Relaxed structures from a DFT study of the reaction SiH3Cl(g) → SiH2Cl* + H* (dissociative adsorption) at two neighbouring top atoms (bare Si and bare Si) on otherwise H-covered Si(111)

They can include metastable forms and reference structures, such as a clean host or a free molecule. Learned potentials proposed many of the starting structures, and made any amorphous part.

A slab (ClH19Si73), relaxed in r2SCAN+rVV10 with the first 27 atoms held:
93
Lattice="11.5311 0 0 -5.7655 9.9862 0 0 0 30" pbc="T T F"
H 0 0 6
H 3.844 0 6
H 7.687 0 6
H -1.922 3.329 6
H 1.922 3.329 6
H 5.765 3.329 6
H -3.844 6.657 6
H 0 6.657 6
H 3.844 6.657 6
Si 0 0 7.49
Si 3.844 0 7.49
Si 7.687 0 7.49
Si -1.922 3.329 7.49
Si 1.922 3.329 7.49
Si 5.765 3.329 7.49
Si -3.844 6.657 7.49
Si 0 6.657 7.49
Si 3.844 6.657 7.49
Si 0 2.219 8.275
Si 3.844 2.219 8.275
Si 7.687 2.219 8.275
Si -1.922 5.548 8.275
Si 1.922 5.548 8.275
Si 5.766 5.548 8.275
Si -3.844 8.877 8.275
Si 0 8.877 8.275
Si 3.844 8.877 8.275
Si 0.001 2.219 10.625
Si 3.845 2.219 10.626
Si 7.687 2.218 10.624
Si -1.922 5.549 10.622
Si 1.924 5.549 10.623
Si 5.766 5.552 10.624
Si -3.844 8.872 10.625
Si 0.002 8.874 10.626
Si 3.842 8.874 10.625
Si 1.922 1.104 11.406
Si 5.767 1.108 11.41
Si 9.61 1.107 11.408
Si 0 4.441 11.403
Si 3.848 4.441 11.408
Si 7.688 4.439 11.405
Si -1.92 7.765 11.412
Si 1.923 7.765 11.417
Si 5.763 7.769 11.421
Si 1.93 1.107 13.758
Si 5.769 1.109 13.763
Si 9.604 1.104 13.763
Si 7.676 4.446 13.758
Si 0.007 4.453 13.753
Si 3.853 4.453 13.758
Si -1.912 7.758 13.765
Si 1.925 7.754 13.77
Si 5.751 7.753 13.782
Si 0.004 0.003 14.543
Si -1.919 3.333 14.512
Si 1.928 3.331 14.514
Si -3.842 6.663 14.55
Si -1.917 9.978 14.539
Si 5.765 3.327 14.554
Si 0.006 6.657 14.579
Si 3.833 6.652 14.606
Si 1.92 9.976 14.552
Si 5.77 3.336 16.91
Si 9.575 3.361 16.874
Si 1.992 3.473 16.867
Si 0.099 6.6 16.934
Si 7.678 6.645 16.9
Si 5.761 9.932 16.922
Si -1.902 9.977 16.886
Si 1.92 9.969 16.904
Si 3.744 6.585 16.972
Si 0.058 2.253 17.287
Si 3.835 2.214 17.631
Si -1.892 5.58 17.645
Si 7.688 2.201 17.658
Si 5.743 5.557 17.674
Si 0.004 8.838 17.658
Si 3.819 8.834 17.68
Si -3.813 8.867 17.66
Si 1.897 5.519 18.033
H 3.82 2.218 19.128
H 0.158 2.599 19.062
H -1.932 5.523 19.141
H 7.724 2.225 19.155
H 5.792 5.532 19.17
H -3.824 8.876 19.157
H -0.001 8.88 19.155
H 3.832 8.891 19.175
Si 0.421 2.911 20.55
H 1.872 3.027 20.748
H -0.382 4.088 20.915
Cl -0.299 1.236 21.47

A slab (ClH19Si73), relaxed in r2SCAN+rVV10 with the first 27 atoms held:
93
Lattice="11.5311 0 0 -5.7655 9.9862 0 0 0 30" pbc="T T F"
H 0 0 6
H 3.844 0 6
H 7.687 0 6
H -1.922 3.329 6
H 1.922 3.329 6
H 5.765 3.329 6
H -3.844 6.657 6
H 0 6.657 6
H 3.844 6.657 6
Si 0 0 7.49
Si 3.844 0 7.49
Si 7.687 0 7.49
Si -1.922 3.329 7.49
Si 1.922 3.329 7.49
Si 5.765 3.329 7.49
Si -3.844 6.657 7.49
Si 0 6.657 7.49
Si 3.844 6.657 7.49
Si 0 2.219 8.275
Si 3.844 2.219 8.275
Si 7.687 2.219 8.275
Si -1.922 5.548 8.275
Si 1.922 5.548 8.275
Si 5.766 5.548 8.275
Si -3.844 8.877 8.275
Si 0 8.877 8.275
Si 3.844 8.877 8.275
Si 0 2.216 10.623
Si 3.844 2.218 10.626
Si 7.69 2.219 10.626
Si -1.923 5.547 10.621
Si 1.923 5.547 10.625
Si 5.77 5.551 10.625
Si -3.849 8.874 10.624
Si 0.001 8.877 10.624
Si 3.846 8.879 10.624
Si 1.921 1.105 11.408
Si 5.768 1.109 11.41
Si 9.612 1.109 11.417
Si -0.002 4.436 11.402
Si 3.849 4.441 11.406
Si 7.69 4.438 11.412
Si -1.924 7.767 11.402
Si 1.926 7.768 11.407
Si 5.761 7.767 11.424
Si 1.914 1.093 13.759
Si 5.769 1.107 13.762
Si 9.623 1.113 13.771
Si -0.008 4.424 13.752
Si 3.851 4.434 13.759
Si 7.702 4.434 13.765
Si -1.937 7.774 13.753
Si 1.926 7.775 13.762
Si 5.768 7.785 13.786
Si 1.924 3.322 14.514
Si 5.777 3.329 14.539
Si -0.004 6.655 14.501
Si 0 0.011 14.608
Si 3.846 0.001 14.551
Si 7.696 0.007 14.552
Si -1.918 3.323 14.581
Si 3.84 6.651 14.551
Si 7.684 6.652 14.552
Si 7.703 0.011 16.904
Si 1.838 3.196 16.868
Si -1.819 3.272 16.935
Si 5.787 3.316 16.885
Si -3.836 6.671 16.904
Si -0.048 6.674 16.859
Si 3.887 6.688 16.935
Si -1.924 9.976 16.905
Si 0.015 0.122 16.972
Si 1.914 5.481 17.286
Si 3.85 2.225 17.63
Si -1.93 5.508 17.644
Si 7.726 2.235 17.659
Si 5.791 5.525 17.665
Si -3.861 8.892 17.674
Si 0.018 8.883 17.655
Si 3.87 8.922 17.684
Si 0.019 2.255 18.031
H 1.489 5.233 19.035
H 3.846 2.228 19.126
H -1.884 5.575 19.14
H 7.686 2.219 19.155
H 5.783 5.525 19.162
H 0.013 8.833 19.151
H -3.812 8.866 19.17
H 3.828 8.89 19.178
Si 1.567 4.803 20.515
H 2.35 3.564 20.601
H 0.198 4.747 21.054
Cl 2.595 6.355 21.354

A slab (ClH19Si73), relaxed in r2SCAN+rVV10 with the first 27 atoms held:
93
Lattice="11.5311 0 0 -5.7655 9.9862 0 0 0 30" pbc="T T F"
H 0 0 6
H 3.844 0 6
H 7.687 0 6
H -1.922 3.329 6
H 1.922 3.329 6
H 5.765 3.329 6
H -3.844 6.657 6
H 0 6.657 6
H 3.844 6.657 6
Si 0 0 7.49
Si 3.844 0 7.49
Si 7.687 0 7.49
Si -1.922 3.329 7.49
Si 1.922 3.329 7.49
Si 5.765 3.329 7.49
Si -3.844 6.657 7.49
Si 0 6.657 7.49
Si 3.844 6.657 7.49
Si 0 2.219 8.275
Si 3.844 2.219 8.275
Si 7.687 2.219 8.275
Si -1.922 5.548 8.275
Si 1.922 5.548 8.275
Si 5.766 5.548 8.275
Si -3.844 8.877 8.275
Si 0 8.877 8.275
Si 3.844 8.877 8.275
Si 0.001 2.22 10.625
Si 3.844 2.219 10.625
Si 7.688 2.218 10.624
Si -1.922 5.549 10.623
Si 1.922 5.55 10.623
Si 5.764 5.551 10.625
Si -3.842 8.874 10.624
Si 0.002 8.875 10.624
Si 3.843 8.874 10.625
Si 1.922 1.106 11.409
Si 5.767 1.108 11.41
Si 9.611 1.107 11.409
Si 0 4.441 11.407
Si 3.843 4.439 11.408
Si 7.688 4.438 11.405
Si -1.919 7.766 11.412
Si 1.923 7.767 11.415
Si 5.767 7.77 11.415
Si 1.93 1.112 13.763
Si 5.77 1.11 13.762
Si 9.605 1.104 13.764
Si 7.675 4.443 13.757
Si 0.006 4.454 13.759
Si 3.844 4.451 13.76
Si -1.908 7.759 13.764
Si 1.925 7.756 13.768
Si 5.758 7.753 13.772
Si 0.006 0 14.538
Si -1.92 3.333 14.517
Si 1.92 3.332 14.539
Si 5.759 3.329 14.549
Si -3.837 6.661 14.545
Si -1.917 9.979 14.539
Si 0.008 6.66 14.584
Si 3.839 6.655 14.587
Si 1.921 9.977 14.553
Si 5.758 3.342 16.902
Si 9.57 3.362 16.881
Si 1.993 3.495 16.902
Si 0.116 6.6 16.938
Si 3.75 6.588 16.942
Si 7.69 6.636 16.894
Si 5.771 9.928 16.916
Si -1.896 9.984 16.886
Si 1.92 9.973 16.907
Si 0.058 2.256 17.297
Si 3.83 2.218 17.644
Si 7.672 2.209 17.651
Si -1.878 5.58 17.652
Si 5.744 5.564 17.663
Si 0.006 8.839 17.66
Si 3.824 8.827 17.664
Si -3.801 8.857 17.65
Si 1.925 5.555 18.056
H 3.819 2.219 19.142
H 7.673 2.244 19.147
H 0.226 2.522 19.075
H -1.922 5.517 19.148
H -3.801 8.848 19.147
H 5.783 5.543 19.159
H 3.837 8.849 19.161
H -0.001 8.885 19.156
H 9.815 1.375 19.993
Si -0.312 1.703 20.277
H 0.581 0.54 20.408
Cl -0.158 2.949 21.871
